Relaxed surfaces of PZrAs (P4/nmm)

Miller indices refer to the conventional cell with roughly a = 3.7 Å, c = 8.0 Å. A slab's termination, or an adsorbate's site, needn't be the most stable one. Unless it was free, the lattice is the bulk crystal's, which may come from another functional.

A (001) slab (4 As, 4 P and 4 Zr atoms), relaxed in r2SCAN:
12
Lattice="3.6421 0 0 0 3.6421 0 0 0 29.2765" pbc="T T F"
As 0 1.821 7.498
Zr 1.821 0 8.519
P 0 0 10.591
P 1.821 1.821 10.591
Zr 0 1.821 12.66
As 1.821 0 13.697
As 0 1.821 15.579
Zr 1.821 0 16.616
P 0 0 18.686
P 1.821 1.821 18.686
Zr 0 1.821 20.758
As 1.821 0 21.779
